Relaxed structures: Fm-3m PbS(110) on F-43m NbRuSb(110)

1 cell of PbS(110) on 1 of NbRuSb(110), with [1-10] along [1-10]; the film is strained by +3.5% and +3.5% in the plane and −2.9% along its normal. The learned potential PET-MAD placed the film on the substrate, for up to three pairs of terminations. DFT then relaxed up to 6 Å on each side of the interface, with the rest of the substrate held and the rest of the film rigid, and the same atoms of each slab alone.

The interface (11 Nb, 11 Pb, 11 Ru, 11 S and 11 Sb atoms), relaxed in r2SCAN+rVV10:
55
Lattice="4.3486 0 0 0 6.1499 0 0 0 57.6" pbc="T T F"
Sb 4.347 3.187 6.71
Nb 0 0.055 6.998
Ru 2.178 1.536 7.02
Nb 2.175 3.064 8.967
Ru 0 4.665 9.026
Sb 2.175 6.14 9.092
Nb 0 0.014 11.229
Ru 2.173 1.543 11.228
Sb 0 3.084 11.184
Sb 2.174 0 13.376
Nb 2.174 3.075 13.376
Ru 0 4.612 13.376
Nb 0 0 15.55
Ru 2.174 1.538 15.55
Sb 0 3.075 15.55
Sb 2.174 0 17.724
Nb 2.174 3.075 17.724
Ru 0 4.612 17.724
Nb 0 0 19.898
Ru 2.174 1.538 19.898
Sb 0 3.075 19.898
Sb 2.174 0 22.073
Nb 2.174 3.075 22.073
Ru 0 4.612 22.073
Ru 2.174 1.531 24.242
Sb 4.348 3.074 24.247
Nb 0 6.144 24.24
Nb 2.173 3.04 26.433
Ru 4.348 4.616 26.437
Sb 2.173 6.127 26.386
Ru 2.173 1.474 28.52
Sb 4.347 3.03 28.575
Nb 4.347 5.951 28.651
S 2.172 5.917 30.213
Pb 2.172 2.951 30.914
Pb 4.345 5.332 32.522
S 4.346 1.864 32.671
S 2.171 5.09 34.513
Pb 2.171 2.042 34.605
S 4.345 2.005 36.659
Pb 4.345 5.08 36.659
Pb 2.171 2.005 38.7
S 2.171 5.08 38.7
S 4.345 2.005 40.741
Pb 4.345 5.08 40.741
Pb 2.171 2.005 42.783
S 2.171 5.08 42.783
S 4.345 2.005 44.824
Pb 4.345 5.08 44.824
Pb 2.172 2.158 46.802
S 2.17 4.868 46.773
S 0.005 2.142 49.116
Pb 4.334 5.178 49.061
S 2.16 5.001 50.838
Pb 2.179 2.363 50.896

The strained slab of Fm-3m PbS(110) alone (11 Pb and 11 S atoms), relaxed in r2SCAN+rVV10:
22
Lattice="4.3486 0 0 0 6.1499 0 0 0 33.6" pbc="T T F"
Pb 2.165 2.348 6.658
S 2.165 4.976 6.72
S 4.339 2.1 8.43
Pb 4.339 5.189 8.498
Pb 2.17 2.127 10.735
S 2.168 4.83 10.758
S 4.343 1.965 12.718
Pb 4.343 5.04 12.718
Pb 2.169 1.965 14.76
S 2.169 5.04 14.76
S 4.343 1.965 16.801
Pb 4.343 5.04 16.801
Pb 2.169 1.965 18.842
S 2.169 5.04 18.842
S 4.343 1.965 20.884
Pb 4.343 5.04 20.884
S 2.167 4.829 22.832
Pb 2.17 2.119 22.861
Pb 4.331 5.138 25.12
S 0.003 2.103 25.176
S 2.158 4.961 26.898
Pb 2.176 2.324 26.956
